Relaxed surfaces of Ti2Ta2NbC5 (R3m)

Miller indices refer to the conventional cell with roughly a = 3.1 Å, c = 38.3 Å. A slab's termination, or an adsorbate's site, needn't be the most stable one. Unless it was free, the lattice is the bulk crystal's, which may come from another functional.

A (0001) slab (5 C, 1 Nb, 2 Ta and 2 Ti atoms), relaxed in RPBE with the first 4 atoms held:
10
Lattice="3.148 0 0 -1.574 2.7262 0 0 0 26.3916" pbc="T T F"
Ta 0 0 11.367
C 0 1.817 12.644
Ti 1.574 0.909 13.924
C 0 0 15.149
C 0 0 7.631
Ta 0 1.817 8.646
C 1.574 0.909 10.109
Ti 0 1.817 16.351
C 1.574 0.909 17.695
Nb 0 0 18.807

A (0001) slab with CO added as an adsorbate (16 C, 3 Nb, 1 O, 6 Ta and 6 Ti atoms), relaxed in RPBE with the first 21 atoms held:
32
Lattice="0 5.4525 0 -4.722 2.7262 0 0 0 26.3916" pbc="T T F"
Nb 0 0 6.334
Nb -1.574 2.726 6.334
Nb -3.148 5.452 6.334
C -1.574 0.909 7.446
C -3.148 3.635 7.446
C 0 3.635 7.446
Ti -3.148 1.817 8.791
Ti 0 1.817 8.791
Ti -1.574 4.544 8.791
C 0 0 9.992
C -1.574 2.726 9.992
C -3.148 5.452 9.992
Ti -1.574 0.909 11.217
Ti -3.148 3.635 11.217
Ti 0 3.635 11.217
C -3.148 1.817 12.498
C 0 1.817 12.498
C -1.574 4.544 12.498
Ta 0 0 13.775
Ta -1.574 2.726 13.775
Ta -3.148 5.452 13.775
C -1.564 0.903 15.07
C -3.158 3.63 15.07
C 0 3.646 15.07
Ta -3.081 1.781 16.501
Ta 0 1.895 16.502
Ta -1.641 4.507 16.502
C -1.574 2.728 17.52
C -3.148 5.454 17.52
C 0 0.001 17.629
C -4.715 2.738 18.953
O -4.71 2.747 20.118

A (1 0 -1 10) slab (20 C, 4 Nb, 8 Ta and 8 Ti atoms), relaxed in r2SCAN with the first 20 atoms held:
40
Lattice="3.1262 0 0 0 15.6073 0 0 0 21.6018" pbc="T T F"
C 1.563 1.498 6.156
C 1.563 4.636 6.191
C 1.563 7.748 6.245
C 1.563 10.812 6.244
C 1.563 13.965 6.165
Ta 0 3.085 6.332
Ti 0 6.25 6.345
Ti 0 9.282 6.378
Nb 0 12.352 6.377
Ta 0 15.507 6.357
Ta 1.563 1.493 8.444
C 0 3.081 8.425
Ta 1.563 4.665 8.409
C 0 6.22 8.413
Ti 1.563 7.781 8.413
C 0 9.295 8.446
C 0 15.537 8.446
Ti 1.563 10.82 8.471
C 0 12.362 8.484
Nb 1.563 13.937 8.474
Ta 0 3.075 10.594
Ta 0 6.227 10.571
Ti 0 9.348 10.577
C 1.563 10.849 10.647
Ti 0 12.384 10.623
Nb 0 15.495 10.614
C 1.563 1.501 10.699
C 1.563 4.655 10.685
C 1.563 7.794 10.653
C 1.563 13.92 10.698
Ta 1.563 4.661 12.744
Ta 1.563 7.822 12.716
Ti 1.563 10.885 12.705
Ti 1.563 13.916 12.737
Nb 1.563 1.469 12.759
C 0 12.401 12.833
C 0 3.089 12.921
C 0 6.225 12.91
C 0 9.335 12.852
C 0 15.504 12.892

A (1 0 -1 10) slab (20 C, 4 Nb, 8 Ta and 8 Ti atoms), relaxed in r2SCAN with the first 20 atoms held:
40
Lattice="3.1262 0 0 0 15.6073 0 0 0 21.6018" pbc="T T F"
C 0 3.089 6.172
C 0 6.224 6.187
C 0 9.331 6.241
C 0 12.402 6.248
C 0 15.506 6.194
Nb 1.563 1.476 6.339
Ti 1.563 13.914 6.348
Ta 1.563 4.66 6.372
Ta 1.563 7.815 6.388
Ti 1.563 10.879 6.38
C 1.563 1.495 8.447
Ta 0 3.059 8.449
C 1.563 10.86 8.447
Ti 0 12.386 8.422
C 1.563 13.928 8.409
Nb 0 15.502 8.419
C 1.563 4.646 8.468
Ta 0 6.23 8.484
C 1.563 7.785 8.48
Ti 0 9.346 8.48
Ta 1.563 1.476 10.588
Ta 1.563 4.678 10.622
Ti 1.563 7.778 10.631
C 0 9.307 10.65
Ti 1.563 10.818 10.593
Nb 1.563 13.936 10.591
C 0 3.068 10.717
C 0 6.231 10.692
C 0 12.355 10.657
C 0 15.526 10.725
Ti 0 6.247 12.74
Ti 0 9.274 12.707
Nb 0 12.345 12.731
Ta 0 3.092 12.767
C 1.563 7.749 12.836
Ta 0 15.511 12.771
C 1.563 1.5 12.943
C 1.563 4.642 12.892
C 1.563 10.807 12.85
C 1.563 13.962 12.938

A (1 0 -1 10) slab with H added as an adsorbate (40 C, 1 H, 8 Nb, 16 Ta and 16 Ti atoms), relaxed in r2SCAN with the first 40 atoms held:
81
Lattice="6.2524 0 0 0 15.6073 0 0 0 21.6018" pbc="T T F"
C 1.563 1.498 6.156
C 4.689 1.498 6.156
C 1.563 4.636 6.191
C 4.689 4.636 6.191
C 1.563 7.748 6.245
C 4.689 7.748 6.245
C 1.563 10.812 6.244
C 4.689 10.812 6.244
C 1.563 13.965 6.165
C 4.689 13.965 6.165
Ta 0 3.085 6.332
Ta 3.126 3.085 6.332
Ti 0 6.25 6.345
Ti 3.126 6.25 6.345
Ti 0 9.282 6.378
Ti 3.126 9.282 6.378
Nb 0 12.352 6.377
Nb 3.126 12.352 6.377
Ta 0 15.507 6.357
Ta 3.126 15.507 6.357
Ta 1.563 1.493 8.444
Ta 4.689 1.493 8.444
C 0 3.081 8.425
C 3.126 3.081 8.425
Ta 1.563 4.665 8.409
Ta 4.689 4.665 8.409
C 0 6.22 8.413
C 3.126 6.22 8.413
Ti 1.563 7.781 8.413
Ti 4.689 7.781 8.413
C 0 9.295 8.446
C 3.126 9.295 8.446
C 0 15.537 8.446
C 3.126 15.537 8.446
Ti 1.563 10.82 8.471
Ti 4.689 10.82 8.471
C 0 12.362 8.484
C 3.126 12.362 8.484
Nb 1.563 13.937 8.474
Nb 4.689 13.937 8.474
Ta 0 3.076 10.588
Ta 3.126 3.072 10.587
Ta 0 6.232 10.569
Ta 3.126 6.229 10.567
C 1.563 7.789 10.648
C 4.69 7.789 10.648
Ti 0 9.34 10.571
Ti 3.126 9.333 10.562
C 1.561 10.848 10.649
C 4.691 10.848 10.649
Ti 0 12.376 10.616
Ti 3.126 12.383 10.616
Nb 0 15.497 10.607
Nb 3.126 15.498 10.6
C 1.563 1.502 10.697
C 4.69 1.502 10.697
C 1.563 4.655 10.681
C 4.689 4.655 10.68
C 1.56 13.917 10.704
C 4.692 13.917 10.704
Ta 1.564 4.659 12.738
Ta 4.689 4.659 12.738
Ta 1.56 7.81 12.712
Ta 4.693 7.81 12.711
Ti 1.598 10.851 12.682
Ti 4.654 10.851 12.682
Ti 1.598 13.953 12.722
Ti 4.654 13.953 12.722
Nb 1.561 1.48 12.754
Nb 4.692 1.48 12.754
C 3.126 9.336 12.846
C 3.126 12.404 12.825
C 0 3.093 12.923
C 3.126 3.092 12.929
C 0 6.223 12.906
C 3.126 6.226 12.916
C 0 9.325 12.852
C 0 12.412 12.903
C 0 15.521 12.894
C 3.126 15.507 12.899
H 0 12.202 14.002

A (1 0 -1 10) slab with H added as an adsorbate (40 C, 1 H, 8 Nb, 16 Ta and 16 Ti atoms), relaxed in r2SCAN with the first 40 atoms held:
81
Lattice="6.2524 0 0 0 15.6073 0 0 0 21.6018" pbc="T T F"
C 0 3.089 6.172
C 3.126 3.089 6.172
C 0 6.224 6.187
C 3.126 6.224 6.187
C 0 9.331 6.241
C 3.126 9.331 6.241
C 0 12.402 6.248
C 3.126 12.402 6.248
C 0 15.506 6.194
C 3.126 15.506 6.194
Nb 1.563 1.476 6.339
Nb 4.689 1.476 6.339
Ti 1.563 13.914 6.348
Ti 4.689 13.914 6.348
Ta 1.563 4.66 6.372
Ta 4.689 4.66 6.372
Ta 1.563 7.815 6.388
Ta 4.689 7.815 6.388
Ti 1.563 10.879 6.38
Ti 4.689 10.879 6.38
C 1.563 1.495 8.447
C 4.689 1.495 8.447
Ta 0 3.059 8.449
Ta 3.126 3.059 8.449
C 1.563 10.86 8.447
C 4.689 10.86 8.447
Ti 0 12.386 8.422
Ti 3.126 12.386 8.422
C 1.563 13.928 8.409
C 4.689 13.928 8.409
Nb 0 15.502 8.419
Nb 3.126 15.502 8.419
C 1.563 4.646 8.468
C 4.689 4.646 8.468
Ta 0 6.23 8.484
Ta 3.126 6.23 8.484
C 1.563 7.785 8.48
C 4.689 7.785 8.48
Ti 0 9.346 8.48
Ti 3.126 9.346 8.48
Ta 1.563 1.483 10.58
Ta 4.689 1.478 10.581
Ta 1.563 4.674 10.611
Ta 4.689 4.675 10.618
Ti 1.563 7.778 10.623
Ti 4.689 7.786 10.624
Ti 1.563 10.832 10.579
Ti 4.689 10.825 10.587
C 0 12.359 10.649
C 3.126 12.359 10.649
Nb 1.563 13.931 10.586
Nb 4.689 13.928 10.589
C 0 3.066 10.716
C 3.126 3.066 10.716
C 3.129 6.233 10.697
C 6.25 6.233 10.697
C 3.128 9.309 10.651
C 6.251 9.309 10.651
C 0 15.526 10.721
C 3.126 15.526 10.721
Ti 0.037 6.21 12.724
Ti 3.09 6.21 12.724
Ti 0.034 9.307 12.684
Ti 3.092 9.307 12.684
Nb 3.129 12.358 12.727
Nb 6.249 12.358 12.727
Ta 3.128 3.08 12.763
Ta 6.25 3.08 12.763
C 1.563 7.743 12.828
C 1.563 10.804 12.844
C 4.689 10.817 12.849
Ta 0.001 15.513 12.765
Ta 3.126 15.513 12.765
C 4.689 1.495 12.947
C 1.563 4.638 12.898
C 4.689 4.626 12.892
C 4.689 7.736 12.905
C 1.563 13.962 12.945
C 4.689 13.964 12.934
C 1.563 1.497 12.95
H 4.689 8.015 13.988

A (1 0 -1 10) slab with S added as an adsorbate (40 C, 8 Nb, 1 S, 16 Ta and 16 Ti atoms), relaxed in r2SCAN with the first 40 atoms held:
81
Lattice="6.2524 0 0 0 15.6073 0 0 0 21.6018" pbc="T T F"
C 0 3.089 6.172
C 3.126 3.089 6.172
C 0 6.224 6.187
C 3.126 6.224 6.187
C 0 9.331 6.241
C 3.126 9.331 6.241
C 0 12.402 6.248
C 3.126 12.402 6.248
C 0 15.506 6.194
C 3.126 15.506 6.194
Nb 1.563 1.476 6.339
Nb 4.689 1.476 6.339
Ti 1.563 13.914 6.348
Ti 4.689 13.914 6.348
Ta 1.563 4.66 6.372
Ta 4.689 4.66 6.372
Ta 1.563 7.815 6.388
Ta 4.689 7.815 6.388
Ti 1.563 10.879 6.38
Ti 4.689 10.879 6.38
C 1.563 1.495 8.447
C 4.689 1.495 8.447
Ta 0 3.059 8.449
Ta 3.126 3.059 8.449
C 1.563 10.86 8.447
C 4.689 10.86 8.447
Ti 0 12.386 8.422
Ti 3.126 12.386 8.422
C 1.563 13.928 8.409
C 4.689 13.928 8.409
Nb 0 15.502 8.419
Nb 3.126 15.502 8.419
C 1.563 4.646 8.468
C 4.689 4.646 8.468
Ta 0 6.23 8.484
Ta 3.126 6.23 8.484
C 1.563 7.785 8.48
C 4.689 7.785 8.48
Ti 0 9.346 8.48
Ti 3.126 9.346 8.48
Ta 1.563 1.475 10.586
Ta 4.689 1.48 10.579
Ta 1.563 4.682 10.628
Ta 4.689 4.673 10.608
Ti 4.689 7.771 10.629
Ti 1.563 10.822 10.589
Ti 4.689 10.831 10.582
C 0 12.362 10.648
C 3.126 12.362 10.648
Nb 1.563 13.927 10.585
Nb 4.689 13.935 10.585
C 0.002 3.063 10.711
C 3.124 3.063 10.711
C 3.13 6.226 10.702
C 6.249 6.226 10.702
Ti 1.562 7.771 10.681
C -0.001 9.312 10.654
C 3.126 9.312 10.654
C 0.001 15.525 10.72
C 3.125 15.525 10.72
Ti 3.163 9.314 12.705
Ti 6.216 9.314 12.706
Nb 0.004 12.358 12.727
Nb 3.122 12.359 12.727
Ta 0.002 3.083 12.76
Ta 3.124 3.083 12.76
Ti 3.155 6.23 12.785
Ti 6.224 6.229 12.786
C 1.563 7.774 12.756
C 4.689 7.756 12.825
C 4.689 10.811 12.846
Ta 0 15.515 12.766
Ta 3.127 15.515 12.766
C 1.563 1.499 12.94
C 4.689 1.497 12.948
C 1.563 4.604 12.864
C 4.69 4.646 12.901
C 1.563 10.826 12.85
C 1.563 13.969 12.937
C 4.689 13.963 12.935
S 1.561 7.416 14.478

A (1 0 -1 10) slab with S added as an adsorbate (40 C, 8 Nb, 1 S, 16 Ta and 16 Ti atoms), relaxed in r2SCAN with the first 40 atoms held:
81
Lattice="6.2524 0 0 0 15.6073 0 0 0 21.6018" pbc="T T F"
C 1.563 1.498 6.156
C 4.689 1.498 6.156
C 1.563 4.636 6.191
C 4.689 4.636 6.191
C 1.563 7.748 6.245
C 4.689 7.748 6.245
C 1.563 10.812 6.244
C 4.689 10.812 6.244
C 1.563 13.965 6.165
C 4.689 13.965 6.165
Ta 0 3.085 6.332
Ta 3.126 3.085 6.332
Ti 0 6.25 6.345
Ti 3.126 6.25 6.345
Ti 0 9.282 6.378
Ti 3.126 9.282 6.378
Nb 0 12.352 6.377
Nb 3.126 12.352 6.377
Ta 0 15.507 6.357
Ta 3.126 15.507 6.357
Ta 1.563 1.493 8.444
Ta 4.689 1.493 8.444
C 0 3.081 8.425
C 3.126 3.081 8.425
Ta 1.563 4.665 8.409
Ta 4.689 4.665 8.409
C 0 6.22 8.413
C 3.126 6.22 8.413
Ti 1.563 7.781 8.413
Ti 4.689 7.781 8.413
C 0 9.295 8.446
C 3.126 9.295 8.446
C 0 15.537 8.446
C 3.126 15.537 8.446
Ti 1.563 10.82 8.471
Ti 4.689 10.82 8.471
C 0 12.362 8.484
C 3.126 12.362 8.484
Nb 1.563 13.937 8.474
Nb 4.689 13.937 8.474
Ta 0 3.078 10.592
Ta 3.126 3.074 10.585
Ta 0 6.233 10.567
Ta 3.126 6.226 10.567
C 1.563 7.786 10.646
C 4.69 7.787 10.646
Ti 0 9.344 10.573
Ti 3.126 9.334 10.563
Ti 3.126 12.389 10.623
Nb 0 15.49 10.617
Nb 3.126 15.495 10.599
C 1.56 1.505 10.695
C 4.692 1.505 10.695
C 1.562 4.654 10.68
C 4.691 4.654 10.68
C 1.565 10.844 10.652
C 4.688 10.844 10.652
Ti -0.001 12.393 10.674
C 1.567 13.923 10.707
C 4.686 13.923 10.707
Ta 1.565 4.656 12.739
Ta 4.689 4.656 12.739
Ta 1.559 7.809 12.711
Ta 4.694 7.81 12.712
Ti 1.601 10.846 12.701
Ti 4.652 10.846 12.702
Nb 1.561 1.476 12.752
Nb 4.691 1.476 12.752
C 3.127 9.33 12.848
C 0 12.379 12.751
C 3.126 12.391 12.823
Ti 1.588 13.933 12.782
Ti 4.664 13.934 12.783
C 0 3.088 12.918
C 3.127 3.092 12.926
C 0 6.218 12.91
C 3.127 6.225 12.907
C 0 9.317 12.852
C 0 15.543 12.863
C 3.126 15.499 12.907
S 6.25 12.72 14.477

A (1 0 -1 10) slab with S added as an adsorbate (40 C, 8 Nb, 1 S, 16 Ta and 16 Ti atoms), relaxed in r2SCAN with the first 40 atoms held:
81
Lattice="6.2524 0 0 0 15.6073 0 0 0 21.6018" pbc="T T F"
C 1.563 1.498 6.156
C 4.689 1.498 6.156
C 1.563 4.636 6.191
C 4.689 4.636 6.191
C 1.563 7.748 6.245
C 4.689 7.748 6.245
C 1.563 10.812 6.244
C 4.689 10.812 6.244
C 1.563 13.965 6.165
C 4.689 13.965 6.165
Ta 0 3.085 6.332
Ta 3.126 3.085 6.332
Ti 0 6.25 6.345
Ti 3.126 6.25 6.345
Ti 0 9.282 6.378
Ti 3.126 9.282 6.378
Nb 0 12.352 6.377
Nb 3.126 12.352 6.377
Ta 0 15.507 6.357
Ta 3.126 15.507 6.357
Ta 1.563 1.493 8.444
Ta 4.689 1.493 8.444
C 0 3.081 8.425
C 3.126 3.081 8.425
Ta 1.563 4.665 8.409
Ta 4.689 4.665 8.409
C 0 6.22 8.413
C 3.126 6.22 8.413
Ti 1.563 7.781 8.413
Ti 4.689 7.781 8.413
C 0 9.295 8.446
C 3.126 9.295 8.446
C 0 15.537 8.446
C 3.126 15.537 8.446
Ti 1.563 10.82 8.471
Ti 4.689 10.82 8.471
C 0 12.362 8.484
C 3.126 12.362 8.484
Nb 1.563 13.937 8.474
Nb 4.689 13.937 8.474
Ta 0 3.061 10.602
Ta 3.126 3.058 10.573
Ta 0 6.243 10.565
Ta 3.126 6.237 10.562
C 1.563 7.792 10.645
C 4.689 7.792 10.645
Ti 0 9.343 10.571
Ti 3.126 9.342 10.572
C 1.561 10.84 10.639
C 4.691 10.84 10.639
Ti 0 12.371 10.617
Ti 3.126 12.376 10.601
Nb 3.126 15.523 10.632
C 1.563 1.505 10.708
C 4.689 1.505 10.708
C 1.561 4.657 10.678
C 4.692 4.657 10.678
C 1.566 13.917 10.696
C 4.687 13.917 10.696
Nb 0 15.503 10.656
Ta 1.559 4.673 12.729
Ta 4.693 4.673 12.729
Ta 1.564 7.811 12.713
Ta 4.688 7.811 12.713
Ti 1.56 10.86 12.696
Ti 4.693 10.86 12.696
Ti 1.595 13.854 12.72
Ti 4.658 13.854 12.72
Nb 1.598 1.523 12.821
Nb 4.654 1.523 12.821
C 0 9.328 12.849
C 3.126 9.332 12.843
C 0 12.377 12.823
C 3.126 12.385 12.833
C 0 3.124 12.884
C 3.126 3.091 12.949
C 0 6.229 12.905
C 3.126 6.233 12.909
C 0 15.435 12.872
C 3.126 15.511 12.89
S 0 0.404 14.549

A (1 0 -1 10) slab with S added as an adsorbate (40 C, 8 Nb, 1 S, 16 Ta and 16 Ti atoms), relaxed in r2SCAN with the first 40 atoms held:
81
Lattice="6.2524 0 0 0 15.6073 0 0 0 21.6018" pbc="T T F"
C 1.563 1.498 6.156
C 4.689 1.498 6.156
C 1.563 4.636 6.191
C 4.689 4.636 6.191
C 1.563 7.748 6.245
C 4.689 7.748 6.245
C 1.563 10.812 6.244
C 4.689 10.812 6.244
C 1.563 13.965 6.165
C 4.689 13.965 6.165
Ta 0 3.085 6.332
Ta 3.126 3.085 6.332
Ti 0 6.25 6.345
Ti 3.126 6.25 6.345
Ti 0 9.282 6.378
Ti 3.126 9.282 6.378
Nb 0 12.352 6.377
Nb 3.126 12.352 6.377
Ta 0 15.507 6.357
Ta 3.126 15.507 6.357
Ta 1.563 1.493 8.444
Ta 4.689 1.493 8.444
C 0 3.081 8.425
C 3.126 3.081 8.425
Ta 1.563 4.665 8.409
Ta 4.689 4.665 8.409
C 0 6.22 8.413
C 3.126 6.22 8.413
Ti 1.563 7.781 8.413
Ti 4.689 7.781 8.413
C 0 9.295 8.446
C 3.126 9.295 8.446
C 0 15.537 8.446
C 3.126 15.537 8.446
Ti 1.563 10.82 8.471
Ti 4.689 10.82 8.471
C 0 12.362 8.484
C 3.126 12.362 8.484
Nb 1.563 13.937 8.474
Nb 4.689 13.937 8.474
Ta 0.037 3.107 10.611
Ta 3.089 3.107 10.611
Ta 0.03 6.19 10.584
Ta 3.096 6.19 10.584
Ti 0.001 9.339 10.576
Ti 3.125 9.339 10.576
C 1.563 10.841 10.648
C 4.689 10.844 10.641
Ti 0.002 12.381 10.625
Ti 3.124 12.381 10.625
Nb 0.005 15.491 10.615
Nb 3.121 15.491 10.615
C 1.563 1.501 10.704
C 4.689 1.505 10.703
C 4.689 4.648 10.69
C 1.563 4.651 10.686
C 1.563 7.78 10.652
C 4.689 7.783 10.651
C 1.563 13.914 10.701
C 4.689 13.92 10.696
Ta 1.563 7.802 12.724
Ta 4.689 7.807 12.705
Ti 1.563 10.874 12.706
Ti 4.689 10.876 12.704
Ti 1.563 13.91 12.742
Ti 4.689 13.91 12.738
Nb 1.563 1.473 12.773
Nb 4.689 1.468 12.755
Ta 4.689 4.657 12.765
C 3.127 9.323 12.842
C 6.252 9.323 12.842
C 3.127 12.392 12.83
C 6.252 12.392 12.83
C 3.134 3.073 12.896
C 6.244 3.073 12.896
C 3.135 6.225 12.891
C 6.244 6.225 12.891
C 3.128 15.498 12.886
C 6.251 15.498 12.886
Ta 1.563 4.646 13.33
S 1.563 4.632 15.519

A (1 0 -1 10) slab (40 C, 8 Nb, 16 Ta and 16 Ti atoms), relaxed in HSE06+D4 with the first 40 atoms held:
80
Lattice="6.2524 0 0 0 15.6073 0 0 0 21.6018" pbc="T T F"
C 1.563 1.498 6.156
C 4.689 1.498 6.156
C 1.563 4.636 6.191
C 4.689 4.636 6.191
C 1.563 7.748 6.245
C 4.689 7.748 6.245
C 1.563 10.812 6.244
C 4.689 10.812 6.244
C 1.563 13.965 6.165
C 4.689 13.965 6.165
Ta 0 3.085 6.332
Ta 3.126 3.085 6.332
Ti 0 6.25 6.345
Ti 3.126 6.25 6.345
Ti 0 9.282 6.378
Ti 3.126 9.282 6.378
Nb 0 12.352 6.377
Nb 3.126 12.352 6.377
Ta 0 15.507 6.357
Ta 3.126 15.507 6.357
Ta 1.563 1.493 8.444
Ta 4.689 1.493 8.444
C 0 3.081 8.425
C 3.126 3.081 8.425
Ta 1.563 4.665 8.409
Ta 4.689 4.665 8.409
C 0 6.22 8.413
C 3.126 6.22 8.413
Ti 1.563 7.781 8.413
Ti 4.689 7.781 8.413
C 0 9.295 8.446
C 3.126 9.295 8.446
C 0 15.537 8.446
C 3.126 15.537 8.446
Ti 1.563 10.82 8.471
Ti 4.689 10.82 8.471
C 0 12.362 8.484
C 3.126 12.362 8.484
Nb 1.563 13.937 8.474
Nb 4.689 13.937 8.474
Ti 0 9.347 10.546
Ti 3.126 9.347 10.546
Ta 0 3.067 10.573
Ta 3.126 3.067 10.573
Ta 0 6.227 10.551
Ta 3.126 6.227 10.551
C 1.563 7.797 10.611
C 4.689 7.797 10.611
C 1.563 10.849 10.607
C 4.689 10.849 10.607
Ti 0 12.387 10.588
Ti 3.126 12.387 10.588
Nb 0 15.495 10.581
Nb 3.126 15.495 10.581
C 1.563 1.49 10.674
C 4.689 1.49 10.674
C 1.563 4.648 10.655
C 4.689 4.648 10.655
C 1.563 13.919 10.665
C 4.689 13.919 10.665
Ti 1.563 10.889 12.644
Ti 4.689 10.889 12.644
Nb 1.563 1.462 12.711
Nb 4.689 1.462 12.711
Ta 1.563 4.654 12.703
Ta 4.689 4.654 12.703
Ta 1.563 7.825 12.668
Ta 4.689 7.825 12.668
Ti 1.563 13.91 12.681
Ti 4.689 13.91 12.681
C 0 9.342 12.786
C 3.126 9.342 12.786
C 0 12.399 12.771
C 3.126 12.399 12.771
C 0 15.502 12.844
C 3.126 15.502 12.844
C 0 3.08 12.885
C 3.126 3.08 12.885
C 0 6.228 12.867
C 3.126 6.228 12.867

A (1 0 -1 10) slab with H added as an adsorbate (40 C, 1 H, 8 Nb, 16 Ta and 16 Ti atoms), relaxed in HSE06+D4 with the first 40 atoms held:
81
Lattice="6.2524 0 0 0 15.6073 0 0 0 21.6018" pbc="T T F"
C 1.563 1.498 6.156
C 4.689 1.498 6.156
C 1.563 4.636 6.191
C 4.689 4.636 6.191
C 1.563 7.748 6.245
C 4.689 7.748 6.245
C 1.563 10.812 6.244
C 4.689 10.812 6.244
C 1.563 13.965 6.165
C 4.689 13.965 6.165
Ta 0 3.085 6.332
Ta 3.126 3.085 6.332
Ti 0 6.25 6.345
Ti 3.126 6.25 6.345
Ti 0 9.282 6.378
Ti 3.126 9.282 6.378
Nb 0 12.352 6.377
Nb 3.126 12.352 6.377
Ta 0 15.507 6.357
Ta 3.126 15.507 6.357
Ta 1.563 1.493 8.444
Ta 4.689 1.493 8.444
C 0 3.081 8.425
C 3.126 3.081 8.425
Ta 1.563 4.665 8.409
Ta 4.689 4.665 8.409
C 0 6.22 8.413
C 3.126 6.22 8.413
Ti 1.563 7.781 8.413
Ti 4.689 7.781 8.413
C 0 9.295 8.446
C 3.126 9.295 8.446
C 0 15.537 8.446
C 3.126 15.537 8.446
Ti 1.563 10.82 8.471
Ti 4.689 10.82 8.471
C 0 12.362 8.484
C 3.126 12.362 8.484
Nb 1.563 13.937 8.474
Nb 4.689 13.937 8.474
Ta 3.126 6.225 10.55
Ti 0 9.337 10.542
Ti 3.126 9.329 10.533
Ta 0 3.072 10.57
Ta 3.126 3.066 10.569
Ta 0 6.229 10.551
C 1.563 7.795 10.608
C 4.69 7.795 10.608
C 1.561 10.85 10.612
C 4.691 10.85 10.612
Ti 0 12.382 10.587
Ti 3.126 12.389 10.582
Nb 0 15.503 10.577
Nb 3.126 15.502 10.57
C 1.562 1.495 10.67
C 4.69 1.495 10.67
C 1.563 4.651 10.652
C 4.689 4.651 10.652
C 1.561 13.919 10.671
C 4.692 13.919 10.671
Ti 1.602 10.854 12.622
Ti 4.651 10.854 12.621
Nb 1.56 1.474 12.706
Nb 4.692 1.474 12.706
Ta 1.564 4.653 12.7
Ta 4.689 4.653 12.7
Ta 1.559 7.813 12.665
Ta 4.693 7.813 12.665
Ti 1.601 13.955 12.665
Ti 4.652 13.955 12.665
C 0 9.334 12.789
C 3.126 9.345 12.781
C 0 12.416 12.832
C 3.126 12.405 12.765
C 0 15.522 12.847
C 3.126 15.505 12.848
C 0 3.083 12.885
C 3.126 3.083 12.888
C 0 6.224 12.864
C 3.126 6.227 12.871
H 0 12.215 13.931

A (1 0 -1 10) slab (40 C, 8 Nb, 16 Ta and 16 Ti atoms), relaxed in HSE06+D4 with the first 40 atoms held:
80
Lattice="6.2524 0 0 0 15.6073 0 0 0 21.6018" pbc="T T F"
C 0 3.089 6.172
C 3.126 3.089 6.172
C 0 6.224 6.187
C 3.126 6.224 6.187
C 0 9.331 6.241
C 3.126 9.331 6.241
C 0 12.402 6.248
C 3.126 12.402 6.248
C 0 15.506 6.194
C 3.126 15.506 6.194
Nb 1.563 1.476 6.339
Nb 4.689 1.476 6.339
Ti 1.563 13.914 6.348
Ti 4.689 13.914 6.348
Ta 1.563 4.66 6.372
Ta 4.689 4.66 6.372
Ta 1.563 7.815 6.388
Ta 4.689 7.815 6.388
Ti 1.563 10.879 6.38
Ti 4.689 10.879 6.38
C 1.563 1.495 8.447
C 4.689 1.495 8.447
Ta 0 3.059 8.449
Ta 3.126 3.059 8.449
C 1.563 10.86 8.447
C 4.689 10.86 8.447
Ti 0 12.386 8.422
Ti 3.126 12.386 8.422
C 1.563 13.928 8.409
C 4.689 13.928 8.409
Nb 0 15.502 8.419
Nb 3.126 15.502 8.419
C 1.563 4.646 8.468
C 4.689 4.646 8.468
Ta 0 6.23 8.484
Ta 3.126 6.23 8.484
C 1.563 7.785 8.48
C 4.689 7.785 8.48
Ti 0 9.346 8.48
Ti 3.126 9.346 8.48
Ta 1.563 1.481 10.566
Ta 4.689 1.481 10.566
Ta 1.563 4.678 10.599
Ta 4.689 4.678 10.599
Ti 1.563 7.779 10.6
Ti 4.689 7.779 10.6
C 0 9.31 10.61
C 3.126 9.31 10.61
Ti 1.563 10.821 10.559
Ti 4.689 10.821 10.559
C 0 12.357 10.61
C 3.126 12.357 10.61
Nb 1.563 13.935 10.56
Nb 4.689 13.935 10.56
C 0 3.07 10.692
C 3.126 3.07 10.692
C 0 6.239 10.671
C 3.126 6.239 10.671
C 0 15.52 10.681
C 3.126 15.52 10.681
Ti 0 9.28 12.648
Ti 3.126 9.28 12.648
Ta 0 3.095 12.731
Ta 3.126 3.095 12.731
Ti 0 6.26 12.694
Ti 3.126 6.26 12.694
Nb 0 12.345 12.67
Nb 3.126 12.345 12.67
Ta 0 15.507 12.718
Ta 3.126 15.507 12.718
C 1.563 7.757 12.78
C 4.689 7.757 12.78
C 1.563 10.809 12.78
C 4.689 10.809 12.78
C 1.563 1.496 12.906
C 4.689 1.496 12.906
C 1.563 4.648 12.857
C 4.689 4.648 12.857
C 1.563 13.952 12.88
C 4.689 13.952 12.88
